Relaxed surfaces of Ti4GaC2 (Cmcm)

Miller indices refer to the conventional cell with roughly a = 3.2 Å, b = 10.5 Å, c = 11.1 Å. A slab's termination, or an adsorbate's site, needn't be the most stable one. Unless it was free, the lattice is the bulk crystal's, which may come from another functional.

A (130) slab (16 C, 8 Ga and 32 Ti atoms), relaxed in RPBE:
56
Lattice="7.1289 0 0 0 11.1398 0 0 0 23.363" pbc="T T F"
Ga 6.88 8.355 7.232
Ti 4.887 6.627 7.685
Ti 2.376 8.355 7.686
Ti 4.887 10.082 7.685
C 2.868 6.251 7.904
C 2.868 10.459 7.904
C 5.717 0.707 8.287
C 5.717 4.862 8.287
Ti 0.718 5.664 8.342
Ti 0.718 11.045 8.342
Ga 1.581 2.785 8.629
Ti 3.674 1.159 8.712
Ti 6.147 2.785 8.691
Ti 3.674 4.411 8.712
Ga 4.931 8.355 9.661
Ti 0.408 8.355 9.902
Ti 2.83 6.735 10.024
Ti 2.83 9.975 10.024
C 0.726 6.239 10.314
C 0.726 10.471 10.314
Ti 5.727 5.583 10.532
Ti 5.727 11.127 10.532
C 3.629 0.68 10.744
C 3.629 4.89 10.744
Ti 1.579 1.166 10.986
Ti 1.579 4.403 10.986
Ti 4.054 2.785 11.088
Ga 6.632 2.785 11.241
Ga 2.715 8.355 12.122
Ti 5.292 8.355 12.275
Ti 0.639 6.736 12.377
Ti 0.639 9.973 12.377
C 5.717 6.25 12.619
C 5.717 10.46 12.619
Ti 3.619 0.013 12.831
Ti 3.619 5.557 12.831
C 1.492 0.669 13.049
C 1.492 4.901 13.049
Ti 6.517 1.165 13.339
Ti 6.517 4.405 13.339
Ti 1.81 2.785 13.461
Ga 4.415 2.785 13.702
Ti 5.673 6.729 14.651
Ga 0.637 8.355 14.734
Ti 3.2 8.355 14.672
Ti 5.673 9.98 14.651
Ti 1.5 0.095 15.021
Ti 1.5 5.475 15.021
C 3.629 6.277 15.076
C 3.629 10.432 15.076
C 6.478 0.681 15.459
C 6.478 4.889 15.459
Ti 4.46 1.057 15.678
Ti 6.971 2.785 15.677
Ti 4.46 4.512 15.678
Ga 2.467 2.785 16.131

A (130) slab with H added as an adsorbate (16 C, 8 Ga, 1 H and 32 Ti atoms), relaxed in RPBE with the first 32 atoms held:
57
Lattice="7.1289 0 0 0 11.1398 0 0 0 23.363" pbc="T T F"
Ga 6.88 8.355 5.982
Ti 4.887 6.627 6.435
Ti 2.376 8.355 6.436
Ti 4.887 10.082 6.435
C 2.868 6.251 6.654
C 2.868 10.459 6.654
C 5.717 0.707 7.037
C 5.717 4.862 7.037
Ti 0.718 5.664 7.092
Ti 0.718 11.045 7.092
Ga 1.581 2.785 7.379
Ti 6.147 2.785 7.441
Ti 3.674 1.159 7.462
Ti 3.674 4.411 7.462
Ga 4.931 8.355 8.411
Ti 0.408 8.355 8.652
Ti 2.83 6.735 8.774
Ti 2.83 9.975 8.774
C 0.726 6.239 9.064
C 0.726 10.471 9.064
Ti 5.727 5.583 9.282
Ti 5.727 11.127 9.282
C 3.629 0.68 9.494
C 3.629 4.89 9.494
Ti 1.579 1.166 9.736
Ti 1.579 4.403 9.736
Ti 4.054 2.785 9.838
Ga 6.632 2.785 9.991
Ga 2.715 8.355 10.872
Ti 5.292 8.355 11.025
Ti 0.639 6.736 11.127
Ti 0.639 9.973 11.127
C 5.719 6.249 11.38
C 5.719 10.46 11.38
Ti 3.623 0.018 11.587
Ti 3.623 5.552 11.587
C 1.495 0.669 11.802
C 1.496 4.901 11.802
Ti 6.526 1.161 12.082
Ti 6.526 4.408 12.083
Ti 1.834 2.785 12.195
Ga 4.437 2.785 12.403
Ti 5.649 6.705 13.43
Ti 3.195 8.355 13.428
Ti 5.649 10.004 13.431
Ga 0.617 8.355 13.477
Ti 1.512 0.106 13.776
Ti 1.512 5.465 13.777
C 3.629 6.259 13.845
C 3.629 10.451 13.844
C 6.494 0.682 14.172
C 6.494 4.888 14.171
Ti 4.471 1.141 14.442
Ti 6.929 2.785 14.447
Ti 4.47 4.427 14.443
Ga 2.406 2.784 14.831
H 5.25 2.785 15.382

A (130) slab with H added as an adsorbate (16 C, 8 Ga, 1 H and 32 Ti atoms), relaxed in RPBE with the first 32 atoms held:
57
Lattice="7.1289 0 0 0 11.1398 0 0 0 23.363" pbc="T T F"
Ga 6.88 8.355 5.982
Ti 4.887 6.627 6.435
Ti 2.376 8.355 6.436
Ti 4.887 10.082 6.435
C 2.868 6.251 6.654
C 2.868 10.459 6.654
C 5.717 0.707 7.037
C 5.717 4.862 7.037
Ti 0.718 5.664 7.092
Ti 0.718 11.045 7.092
Ga 1.581 2.785 7.379
Ti 6.147 2.785 7.441
Ti 3.674 1.159 7.462
Ti 3.674 4.411 7.462
Ga 4.931 8.355 8.411
Ti 0.408 8.355 8.652
Ti 2.83 6.735 8.774
Ti 2.83 9.975 8.774
C 0.726 6.239 9.064
C 0.726 10.471 9.064
Ti 5.727 5.583 9.282
Ti 5.727 11.127 9.282
C 3.629 0.68 9.494
C 3.629 4.89 9.494
Ti 1.579 1.166 9.736
Ti 1.579 4.403 9.736
Ti 4.054 2.785 9.838
Ga 6.632 2.785 9.991
Ga 2.715 8.355 10.872
Ti 5.292 8.355 11.025
Ti 0.639 6.736 11.127
Ti 0.639 9.973 11.127
C 5.723 6.262 11.384
C 5.723 10.448 11.385
Ti 3.628 0.009 11.586
Ti 3.628 5.561 11.586
C 1.494 0.668 11.799
C 1.494 4.901 11.799
Ti 6.519 1.154 12.096
Ti 6.519 4.416 12.096
Ti 1.812 2.785 12.207
Ga 4.422 2.785 12.436
Ti 5.669 6.758 13.445
Ga 0.703 8.354 13.437
Ti 3.278 8.355 13.443
Ti 5.669 9.952 13.445
Ti 1.513 0.081 13.766
Ti 1.512 5.489 13.766
C 3.614 6.229 13.807
C 3.614 10.48 13.808
C 6.482 0.68 14.203
C 6.483 4.89 14.203
H 5.043 8.355 14.308
Ti 4.467 1.077 14.418
Ti 6.971 2.785 14.429
Ti 4.467 4.493 14.417
Ga 2.462 2.785 14.875

A (130) slab with OH added as an adsorbate (16 C, 8 Ga, 1 H, 1 O and 32 Ti atoms), relaxed in RPBE with the first 32 atoms held:
58
Lattice="7.1289 0 0 0 11.1398 0 0 0 23.363" pbc="T T F"
Ga 6.88 8.355 5.982
Ti 4.887 6.627 6.435
Ti 2.376 8.355 6.436
Ti 4.887 10.082 6.435
C 2.868 6.251 6.654
C 2.868 10.459 6.654
C 5.717 0.707 7.037
C 5.717 4.862 7.037
Ti 0.718 5.664 7.092
Ti 0.718 11.045 7.092
Ga 1.581 2.785 7.379
Ti 6.147 2.785 7.441
Ti 3.674 1.159 7.462
Ti 3.674 4.411 7.462
Ga 4.931 8.355 8.411
Ti 0.408 8.355 8.652
Ti 2.83 6.735 8.774
Ti 2.83 9.975 8.774
C 0.726 6.239 9.064
C 0.726 10.471 9.064
Ti 5.727 5.583 9.282
Ti 5.727 11.127 9.282
C 3.629 0.68 9.494
C 3.629 4.89 9.494
Ti 1.579 1.166 9.736
Ti 1.579 4.403 9.736
Ti 4.054 2.785 9.838
Ga 6.632 2.785 9.991
Ga 2.715 8.355 10.872
Ti 5.292 8.355 11.025
Ti 0.639 6.736 11.127
Ti 0.639 9.973 11.127
C 5.717 6.249 11.379
C 5.717 10.46 11.379
Ti 3.618 0.016 11.581
Ti 3.618 5.554 11.582
C 1.495 0.67 11.807
C 1.495 4.9 11.807
Ti 6.525 1.157 12.079
Ti 6.525 4.413 12.079
Ti 1.845 2.785 12.175
Ga 4.45 2.785 12.414
Ti 5.644 6.718 13.42
Ti 3.181 8.355 13.432
Ti 5.644 9.992 13.42
Ga 0.611 8.355 13.497
Ti 1.518 0.119 13.788
Ti 1.518 5.451 13.788
C 3.631 6.253 13.859
C 3.631 10.456 13.859
C 6.481 0.664 14.132
C 6.481 4.906 14.132
Ti 4.469 1.13 14.467
Ti 6.859 2.785 14.51
Ti 4.469 4.44 14.467
Ga 2.284 2.785 14.802
O 5.215 2.785 15.785
H 5.166 2.785 16.753

A (130) slab with OH added as an adsorbate (16 C, 8 Ga, 1 H, 1 O and 32 Ti atoms), relaxed in RPBE with the first 32 atoms held:
58
Lattice="7.1289 0 0 0 11.1398 0 0 0 23.363" pbc="T T F"
Ga 6.88 8.355 5.982
Ti 4.887 6.627 6.435
Ti 2.376 8.355 6.436
Ti 4.887 10.082 6.435
C 2.868 6.251 6.654
C 2.868 10.459 6.654
C 5.717 0.707 7.037
C 5.717 4.862 7.037
Ti 0.718 5.664 7.092
Ti 0.718 11.045 7.092
Ga 1.581 2.785 7.379
Ti 6.147 2.785 7.441
Ti 3.674 1.159 7.462
Ti 3.674 4.411 7.462
Ga 4.931 8.355 8.411
Ti 0.408 8.355 8.652
Ti 2.83 6.735 8.774
Ti 2.83 9.975 8.774
C 0.726 6.239 9.064
C 0.726 10.471 9.064
Ti 5.727 5.583 9.282
Ti 5.727 11.127 9.282
C 3.629 0.68 9.494
C 3.629 4.89 9.494
Ti 1.579 1.166 9.736
Ti 1.579 4.403 9.736
Ti 4.054 2.785 9.838
Ga 6.632 2.785 9.991
Ga 2.715 8.355 10.872
Ti 5.292 8.355 11.025
Ti 0.639 6.736 11.127
Ti 0.639 9.973 11.127
C 5.734 6.26 11.392
C 5.734 10.45 11.392
Ti 3.638 0.015 11.583
Ti 3.638 5.554 11.583
C 1.501 0.672 11.794
C 1.501 4.898 11.794
Ti 6.529 1.159 12.091
Ti 6.529 4.411 12.091
Ti 1.823 2.785 12.206
Ga 4.432 2.785 12.412
Ga 0.806 8.355 13.324
Ti 5.687 6.734 13.474
Ti 3.359 8.355 13.462
Ti 5.687 9.975 13.475
Ti 1.528 0.086 13.755
Ti 1.528 5.484 13.755
C 3.614 6.174 13.775
C 3.614 10.535 13.775
C 6.487 0.685 14.2
C 6.487 4.885 14.2
Ti 4.467 1.112 14.405
Ti 6.979 2.785 14.431
Ti 4.467 4.458 14.405
O 5.185 8.354 14.715
Ga 2.455 2.785 14.894
H 5.06 8.353 15.676

A (001) slab (4 C, 2 Ga and 8 Ti atoms), relaxed in RPBE with the first 9 atoms held:
14
Lattice="3.1816 0 0 1.5908 5.2958 0 0 0 24.2062" pbc="T T F"
Ti 3.182 2.684 6.123
C 1.591 1.454 6.581
Ti 3.182 0.043 7.384
C 3.182 3.898 7.865
Ti 1.591 2.607 8.423
Ga 3.182 1.174 10.036
Ti 3.182 4.398 10.036
Ti 1.591 2.558 11.67
C 3.182 3.87 12.16
Ti 3.182 0.015 12.77
C 1.591 1.422 13.447
Ti 3.182 2.764 13.994
Ti 1.591 0.864 15.417
Ga 1.591 4.012 15.806

A (001) slab with H added as an adsorbate (8 C, 4 Ga, 1 H and 16 Ti atoms), relaxed in RPBE with the first 18 atoms held:
29
Lattice="1.5908 5.2958 0 -6.3632 0 0 0 0 24.2062" pbc="T T F"
Ga -4.772 4.017 5.899
Ga -1.591 4.017 5.899
Ti -4.772 0.874 6.272
Ti -1.591 0.874 6.272
Ti -3.182 2.761 7.707
Ti 0 2.761 7.707
C -4.772 1.421 8.25
C -1.591 1.421 8.25
Ti -3.182 0 8.885
Ti 0 0 8.885
C -3.182 3.87 9.546
C 0 3.87 9.546
Ti -4.772 2.558 10.036
Ti -1.591 2.558 10.036
Ga -3.182 1.174 11.67
Ga 0 1.174 11.67
Ti -3.182 4.398 11.67
Ti 0 4.398 11.67
Ti -4.773 2.59 13.333
Ti -1.59 2.593 13.251
C -3.182 3.887 13.834
C 0.001 3.891 13.834
Ti 0.009 0.086 14.286
Ti -1.598 5.281 14.422
C -1.582 1.419 15.091
C -4.78 1.467 15.176
Ti -3.095 2.701 15.58
Ti -0.087 2.704 15.584
H -1.592 3.935 16.22

A (001) slab with H added as an adsorbate (8 C, 4 Ga, 1 H and 16 Ti atoms), relaxed in RPBE with the first 18 atoms held:
29
Lattice="1.5908 5.2958 0 -6.3632 0 0 0 0 24.2062" pbc="T T F"
Ti -3.182 2.684 6.123
Ti 0 2.684 6.123
C -4.772 1.454 6.581
C -1.591 1.454 6.581
Ti -3.182 0.043 7.384
Ti 0 0.043 7.384
C -3.182 3.898 7.865
C 0 3.898 7.865
Ti -4.772 2.607 8.423
Ti -1.591 2.607 8.423
Ga -3.182 1.174 10.036
Ga 0 1.174 10.036
Ti -3.182 4.398 10.036
Ti 0 4.398 10.036
Ti -4.772 2.558 11.67
Ti -1.591 2.558 11.67
C -3.182 3.87 12.16
C 0 3.87 12.16
Ti -3.182 0.002 12.762
Ti 0.001 0.005 12.751
C -4.782 1.425 13.442
C -1.581 1.416 13.443
Ti -3.173 2.737 13.988
Ti -0.01 2.784 14.041
Ti -1.585 0.763 15.38
Ti -4.771 0.891 15.418
H -0.038 1.809 15.756
Ga -4.671 4.03 15.777
Ga -1.696 4.055 15.8

A (001) slab with OH added as an adsorbate (8 C, 4 Ga, 1 H, 1 O and 16 Ti atoms), relaxed in RPBE with the first 18 atoms held:
30
Lattice="1.5908 5.2958 0 -6.3632 0 0 0 0 24.2062" pbc="T T F"
Ga -4.772 4.017 5.899
Ga -1.591 4.017 5.899
Ti -4.772 0.874 6.272
Ti -1.591 0.874 6.272
Ti -3.182 2.761 7.707
Ti 0 2.761 7.707
C -4.772 1.421 8.25
C -1.591 1.421 8.25
Ti -3.182 0 8.885
Ti 0 0 8.885
C -3.182 3.87 9.546
C 0 3.87 9.546
Ti -4.772 2.558 10.036
Ti -1.591 2.558 10.036
Ga -3.182 1.174 11.67
Ga 0 1.174 11.67
Ti -3.182 4.398 11.67
Ti 0 4.398 11.67
Ti -1.591 2.601 13.249
Ti -4.772 2.593 13.349
C -3.177 3.886 13.86
C -0.005 3.88 13.862
Ti -3.189 0.05 14.272
Ti 0.011 0.07 14.264
C -1.588 1.375 15.037
C -4.774 1.455 15.196
Ti -0.121 2.647 15.62
Ti -3.06 2.652 15.615
O -1.594 3.528 16.865
H -1.611 4.451 17.168

A (130) slab with Cl added as an adsorbate (16 C, 1 Cl, 8 Ga and 32 Ti atoms), relaxed in RPBE with the first 28 atoms held:
57
Lattice="7.1289 0 0 0 11.1398 0 0 0 23.363" pbc="T T F"
Ga 6.88 8.355 5.982
Ti 4.887 6.627 6.435
Ti 2.376 8.355 6.436
Ti 4.887 10.082 6.435
C 2.868 6.251 6.654
C 2.868 10.459 6.654
C 5.717 0.707 7.037
C 5.717 4.862 7.037
Ti 0.718 5.664 7.092
Ti 0.718 11.045 7.092
Ga 1.581 2.785 7.379
Ti 6.147 2.785 7.441
Ti 3.674 1.159 7.462
Ti 3.674 4.411 7.462
Ga 4.931 8.355 8.411
Ti 0.408 8.355 8.652
Ti 2.83 6.735 8.774
Ti 2.83 9.975 8.774
C 0.726 6.239 9.064
C 0.726 10.471 9.064
Ti 5.727 5.583 9.282
Ti 5.727 11.127 9.282
C 3.629 0.68 9.494
C 3.629 4.89 9.494
Ti 1.579 1.166 9.736
Ti 1.579 4.403 9.736
Ti 4.054 2.785 9.838
Ga 6.632 2.785 9.991
Ga 2.725 8.355 10.882
Ti 5.3 8.355 11.031
Ti 0.645 6.739 11.125
Ti 0.645 9.971 11.124
C 5.721 6.248 11.379
C 5.721 10.462 11.379
Ti 3.624 0.019 11.586
Ti 3.624 5.551 11.586
C 1.495 0.668 11.8
C 1.495 4.902 11.8
Ti 6.524 1.16 12.08
Ti 1.831 2.785 12.148
Ti 6.523 4.41 12.079
Ga 4.439 2.785 12.46
Ti 5.664 6.72 13.416
Ti 3.202 8.354 13.439
Ti 5.664 9.989 13.416
Ga 0.631 8.355 13.483
Ti 1.512 0.113 13.776
Ti 1.512 5.456 13.776
C 3.644 6.262 13.853
C 3.644 10.448 13.853
C 6.501 0.667 14.148
C 6.5 4.902 14.148
Ti 4.481 1.093 14.499
Ti 6.916 2.785 14.498
Ti 4.481 4.477 14.498
Ga 2.357 2.784 14.749
Cl 5.305 2.785 16.383

A (130) slab with Cl added as an adsorbate (16 C, 1 Cl, 8 Ga and 32 Ti atoms), relaxed in RPBE with the first 28 atoms held:
57
Lattice="7.1289 0 0 0 11.1398 0 0 0 23.363" pbc="T T F"
Ga 6.88 8.355 5.982
Ti 4.887 6.627 6.435
Ti 2.376 8.355 6.436
Ti 4.887 10.082 6.435
C 2.868 6.251 6.654
C 2.868 10.459 6.654
C 5.717 0.707 7.037
C 5.717 4.862 7.037
Ti 0.718 5.664 7.092
Ti 0.718 11.045 7.092
Ga 1.581 2.785 7.379
Ti 6.147 2.785 7.441
Ti 3.674 1.159 7.462
Ti 3.674 4.411 7.462
Ga 4.931 8.355 8.411
Ti 0.408 8.355 8.652
Ti 2.83 6.735 8.774
Ti 2.83 9.975 8.774
C 0.726 6.239 9.064
C 0.726 10.471 9.064
Ti 5.727 5.583 9.282
Ti 5.727 11.127 9.282
C 3.629 0.68 9.494
C 3.629 4.89 9.494
Ti 1.579 1.166 9.736
Ti 1.579 4.403 9.736
Ti 4.054 2.785 9.838
Ga 6.632 2.785 9.991
Ga 2.703 8.355 10.948
Ti 0.63 6.723 11.112
Ti 5.295 8.355 11.054
Ti 0.63 9.987 11.112
C 5.725 6.256 11.393
C 5.725 10.454 11.393
Ti 3.633 0.016 11.587
Ti 3.633 5.554 11.587
C 1.495 0.675 11.793
C 1.495 4.895 11.793
Ti 6.523 1.167 12.091
Ti 6.523 4.403 12.091
Ti 1.817 2.785 12.198
Ga 4.421 2.785 12.425
Ga 0.748 8.355 13.323
Ti 5.682 6.726 13.468
Ti 3.31 8.355 13.546
Ti 5.682 9.984 13.469
Ti 1.524 0.1 13.756
Ti 1.524 5.47 13.756
C 3.607 6.183 13.767
C 3.607 10.526 13.767
C 6.491 0.697 14.196
C 6.491 4.873 14.196
Ti 4.466 1.101 14.418
Ti 6.982 2.785 14.436
Ti 4.466 4.469 14.418
Ga 2.459 2.785 14.881
Cl 5.167 8.355 15.371

A (001) slab (4 C, 2 Ga and 8 Ti atoms), relaxed in RPBE with the first 7 atoms held:
14
Lattice="3.1816 0 0 1.5908 5.2958 0 0 0 24.2062" pbc="T T F"
Ga 1.591 4.017 5.899
Ti 1.591 0.874 6.272
Ti 3.182 2.761 7.707
C 1.591 1.421 8.25
Ti 0 0 8.885
C 3.182 3.87 9.546
Ti 1.591 2.558 10.036
Ga 3.182 1.167 11.671
Ti 3.182 4.38 11.676
Ti 1.591 2.593 13.29
C 3.182 3.884 13.847
Ti 3.182 0.029 14.326
C 1.591 1.439 15.131
Ti 3.182 2.668 15.589

A (001) slab with Cl added as an adsorbate (12 C, 1 Cl, 6 Ga and 24 Ti atoms), relaxed in RPBE with the first 21 atoms held:
43
Lattice="4.7724 5.2958 0 -4.7724 5.2958 0 0 0 24.2062" pbc="T T F"
Ga -1.591 4.017 5.899
Ga 1.591 4.017 5.899
Ga 0 9.313 5.899
Ti -3.182 6.17 6.272
Ti 0 6.17 6.272
Ti 3.182 6.17 6.272
Ti 0 2.761 7.707
Ti -1.591 8.057 7.707
Ti 1.591 8.057 7.707
C -3.182 6.717 8.25
C 0 6.717 8.25
C 3.182 6.717 8.25
Ti 0 0 8.885
Ti -1.591 5.296 8.885
Ti 1.591 5.296 8.885
C -3.182 3.87 9.546
C 0 3.87 9.546
C 3.182 3.87 9.546
Ti -1.591 2.558 10.036
Ti 1.591 2.558 10.036
Ti 0 7.854 10.036
Ga 0 1.177 11.683
Ti -3.188 4.379 11.679
Ti 0 4.368 11.68
Ti 3.188 4.379 11.679
Ga -1.6 6.457 11.66
Ga 1.6 6.457 11.66
Ti -1.594 2.58 13.317
Ti 1.594 2.58 13.317
Ti 0 7.883 13.253
C -3.191 3.871 13.857
C 0 3.865 13.864
C 3.191 3.871 13.857
Ti 0 0.006 14.348
Ti -1.59 5.335 14.269
Ti 1.59 5.335 14.269
C 0 6.673 15.044
C -3.176 6.724 15.155
C 3.176 6.724 15.155
Ti 0 2.615 15.604
Ti -1.523 7.926 15.599
Ti 1.523 7.926 15.599
Cl 0 9.175 17.168

A (001) slab with Cl added as an adsorbate (12 C, 1 Cl, 6 Ga and 24 Ti atoms), relaxed in RPBE with the first 21 atoms held:
43
Lattice="4.7724 5.2958 0 -4.7724 5.2958 0 0 0 24.2062" pbc="T T F"
Ga -1.591 4.017 5.899
Ga 1.591 4.017 5.899
Ga 0 9.313 5.899
Ti -3.182 6.17 6.272
Ti 0 6.17 6.272
Ti 3.182 6.17 6.272
Ti 0 2.761 7.707
Ti -1.591 8.057 7.707
Ti 1.591 8.057 7.707
C -3.182 6.717 8.25
C 0 6.717 8.25
C 3.182 6.717 8.25
Ti 0 0 8.885
Ti -1.591 5.296 8.885
Ti 1.591 5.296 8.885
C -3.182 3.87 9.546
C 0 3.87 9.546
C 3.182 3.87 9.546
Ti -1.591 2.558 10.036
Ti 1.591 2.558 10.036
Ti 0 7.854 10.036
Ga -0.001 1.168 11.666
Ti -3.185 4.371 11.681
Ti 0.004 4.371 11.681
Ti 3.182 4.372 11.68
Ga -1.591 6.461 11.672
Ga 1.592 6.464 11.666
Ti -1.591 2.585 13.302
Ti 1.591 2.582 13.303
Ti 0 7.878 13.303
C -3.19 3.869 13.865
C 0.008 3.869 13.865
C 3.182 3.864 13.873
Ti -0.007 0.036 14.264
Ti -1.591 5.312 14.28
Ti 1.598 5.331 14.264
C -3.2 6.685 15.118
C 0.018 6.685 15.118
C 3.182 6.711 15.126
Ti -0.001 2.601 15.603
Ti -1.591 7.882 15.638
Ti 1.592 7.897 15.603
Cl 3.182 3.648 17.702

A (130) slab (20 C, 10 Ga and 40 Ti atoms), relaxed in r2SCAN:
70
Lattice="7.0584 0 0 0 11.01 0 0 0 25.6142" pbc="T T F"
Ga 6.791 8.257 7.248
Ti 4.836 6.562 7.687
Ti 2.326 8.257 7.677
Ti 4.836 9.953 7.687
C 2.834 6.176 7.895
C 2.834 10.339 7.895
C 5.657 0.698 8.296
C 5.657 4.807 8.296
Ti 0.701 5.585 8.318
Ti 0.701 10.93 8.318
Ga 1.559 2.752 8.647
Ti 3.625 1.156 8.683
Ti 6.093 2.752 8.709
Ti 3.625 4.349 8.683
Ga 4.877 8.257 9.66
Ti 0.396 8.257 9.845
Ti 2.793 6.657 9.993
Ti 2.793 9.858 9.993
C 0.706 6.154 10.268
C 0.706 10.36 10.268
Ti 5.65 5.521 10.493
Ti 5.65 10.994 10.493
C 3.579 0.668 10.704
C 3.579 4.837 10.704
Ti 1.557 1.171 10.953
Ti 3.989 2.752 11.039
Ti 1.557 4.334 10.953
Ga 6.538 2.752 11.25
Ga 2.687 8.257 12.053
Ti 5.256 8.257 12.249
Ti 0.638 6.643 12.287
Ti 0.638 9.872 12.287
C 5.674 6.167 12.596
C 5.674 10.347 12.596
Ti 3.565 0 12.807
Ti 3.565 5.505 12.807
C 1.455 0.662 13.018
C 1.455 4.843 13.018
Ti 6.491 1.138 13.327
Ti 6.491 4.367 13.327
Ti 1.873 2.752 13.365
Ga 4.442 2.752 13.561
Ga 0.591 8.257 14.364
Ti 3.14 8.257 14.575
Ti 5.572 6.676 14.661
Ti 5.572 9.839 14.661
C 3.55 6.173 14.91
C 3.55 10.342 14.91
Ti 1.479 0.016 15.121
Ti 1.479 5.489 15.121
C 6.423 0.649 15.346
C 6.423 4.855 15.346
Ti 4.336 1.152 15.621
Ti 4.336 4.353 15.621
Ti 6.733 2.752 15.769
Ga 2.252 2.752 15.954
Ti 3.504 6.661 16.931
Ti 1.036 8.257 16.905
Ti 3.504 9.854 16.931
Ga 5.57 8.257 16.967
Ti 6.428 0.08 17.296
Ti 6.428 5.425 17.296
C 1.472 6.203 17.319
C 1.472 10.312 17.319
C 4.295 0.671 17.719
C 4.295 4.834 17.719
Ti 2.293 1.057 17.927
Ti 4.803 2.752 17.937
Ti 2.293 4.448 17.927
Ga 0.338 2.752 18.367

A (001) slab (4 C, 2 Ga and 8 Ti atoms), relaxed in r2SCAN with the first 5 atoms held:
14
Lattice="3.1513 0 0 1.5757 5.2418 0 0 0 24.106" pbc="T T F"
Ga 3.151 1.16 11.251
Ti 3.151 4.364 11.251
Ti 1.576 2.526 12.855
C 3.151 3.829 13.351
Ti 0 0 14.004
Ti 3.151 2.68 7.372
C 1.576 1.454 7.842
Ti 3.151 0.042 8.612
C 3.151 3.855 9.105
Ti 1.576 2.574 9.671
C 1.576 1.406 14.63
Ti 3.151 2.739 15.175
Ti 1.576 0.873 16.597
Ga 1.576 3.995 16.913

A (023) slab (32 C, 16 Ga and 64 Ti atoms), relaxed in r2SCAN:
112
Lattice="6.3026 0 0 1.5757 19.1964 0 0 0 26.7255" pbc="T T F"
Ti 6.302 1.922 7.742
Ti 1.576 16.094 7.715
Ti 3.152 1.899 7.76
Ti 3.061 18.728 7.856
Ti 6.394 18.728 7.855
Ti 3.151 5.834 8.246
Ti 6.303 5.834 8.245
C 1.575 7.091 8.542
C 4.728 7.093 8.542
Ga 1.578 3.716 8.714
Ga 4.725 3.716 8.715
Ga 1.574 13.503 8.801
C 3.077 16.848 8.757
C 6.378 16.848 8.757
Ga 4.729 13.473 8.933
C 3.152 0.279 8.951
C 6.303 0.365 9.052
Ti 3.153 8.544 9.066
Ti 6.302 8.544 9.066
C 1.576 10.028 9.158
C 4.727 10.031 9.155
Ti 3.146 11.425 9.385
Ti 6.309 11.424 9.382
Ti 4.728 17.547 9.793
Ti 1.576 17.705 10.001
Ti 3.124 15.156 10.125
Ti 6.331 15.158 10.127
Ti 1.579 1.131 10.378
Ti 4.724 1.131 10.378
Ti 1.576 6.261 10.597
Ti 4.727 6.26 10.597
Ti 3.151 3.847 10.833
Ti 6.303 3.854 10.836
Ti 1.581 10.012 11.259
Ti 4.723 10.014 11.255
C 3.15 11.364 11.539
C 6.305 11.36 11.524
C 3.152 1.913 11.707
C 6.303 1.916 11.71
Ga 3.153 7.949 11.789
Ga 6.301 7.955 11.793
Ti 1.571 12.888 11.826
Ti 4.733 12.87 11.846
C 1.575 4.645 11.998
C 4.728 4.645 11.998
Ga 3.218 17.805 11.986
Ga 6.236 17.802 11.985
C 3.15 14.407 12.135
C 6.304 14.413 12.136
Ti 4.719 15.74 12.478
Ti 1.583 15.78 12.481
Ti 1.573 2.711 12.843
Ti 4.73 2.712 12.842
Ti 6.302 0.262 13.107
Ti 3.152 0.31 13.152
Ti 3.151 5.429 13.361
Ti 6.303 5.432 13.364
Ti 3.152 10.599 13.618
Ti 6.302 10.552 13.574
Ti 1.579 8.15 13.883
Ti 4.724 8.149 13.883
Ti 3.144 14.278 14.244
Ti 6.31 14.317 14.248
C 4.726 15.644 14.589
C 1.577 15.65 14.591
C 1.576 6.216 14.727
C 4.726 6.216 14.728
Ga 1.509 12.252 14.74
Ga 4.794 12.255 14.74
Ga 3.153 2.906 14.933
Ga 6.301 2.912 14.936
Ti 3.156 17.169 14.9
Ti 6.297 17.187 14.879
C 3.151 8.945 15.015
C 6.302 8.948 15.018
C 1.577 18.693 15.186
C 4.725 18.697 15.202
Ti 1.571 0.849 15.466
Ti 4.731 0.847 15.471
Ti 3.151 7.007 15.889
Ti 6.303 7.014 15.892
Ti 1.576 4.6 16.129
Ti 4.727 4.601 16.128
Ti 1.573 9.73 16.347
Ti 4.73 9.73 16.348
Ti 1.603 14.902 16.601
Ti 4.698 14.899 16.599
Ti 3.151 12.353 16.724
Ti 6.302 12.511 16.932
Ti 1.581 18.633 17.34
Ti 4.721 18.634 17.344
C 1.575 0.833 17.567
C 4.727 0.83 17.571
Ti 3.152 2.317 17.659
Ti 6.301 2.317 17.659
C 3.151 10.496 17.674
C 6.302 10.582 17.774
Ga 6.301 16.584 17.792
Ga 3.153 16.554 17.924
Ga 1.574 7.145 18.011
Ga 4.729 7.145 18.01
C 1.65 13.21 17.969
C 4.651 13.209 17.969
C 1.576 3.77 18.183
C 4.726 3.768 18.183
Ti 3.151 5.027 18.48
Ti 6.303 5.027 18.479
Ti 1.666 11.329 18.87
Ti 4.636 11.329 18.871
Ti 3.152 8.939 18.984
Ti 6.302 8.962 18.966
Ti 3.151 13.964 19.01

A (011) slab (12 C, 6 Ga and 24 Ti atoms), relaxed in r2SCAN with the first 19 atoms held:
42
Lattice="3.1513 0 0 0 15.2027 0 0 0 26.2258" pbc="T T F"
Ti 1.576 5.816 11.146
Ga 0 0.449 11.167
Ti 1.576 13.548 11.284
Ti 0 8.245 11.371
C 1.576 3.744 11.582
C 0 6.356 12.431
Ti 1.576 1.854 12.642
Ti 0 11.754 12.73
Ga 1.576 9.65 12.847
Ti 0 4.283 12.868
C 1.576 13.011 13.332
Ti 1.576 6.857 13.905
Ti 0 14.458 13.905
C 1.576 0.703 14.478
Ti 0 9.431 14.942
Ga 1.576 4.064 14.963
Ti 0 1.96 15.08
Ti 1.576 11.86 15.167
C 0 7.359 15.378
Ti 0 2.1 7.355
Ti 1.576 4.465 7.689
C 0 0.143 7.94
C 1.576 2.681 8.618
Ti 0 13.48 8.847
Ga 0 6.076 9.008
Ti 1.576 8.265 8.983
Ti 1.576 0.638 9.117
C 0 9.465 9.498
Ti 0 3.242 10.13
Ti 1.576 10.816 10.243
C 0 12.279 10.655
C 1.576 9.997 16.243
Ti 0 5.508 16.426
Ti 1.576 0.213 16.608
Ti 1.576 7.921 16.709
Ga 0 13.244 16.795
C 0 1.533 17.126
Ti 0 10.462 17.429
Ti 1.576 2.98 17.504
C 0 4.327 18.29
Ti 1.576 5.501 18.853
Ga 0 7.725 18.888
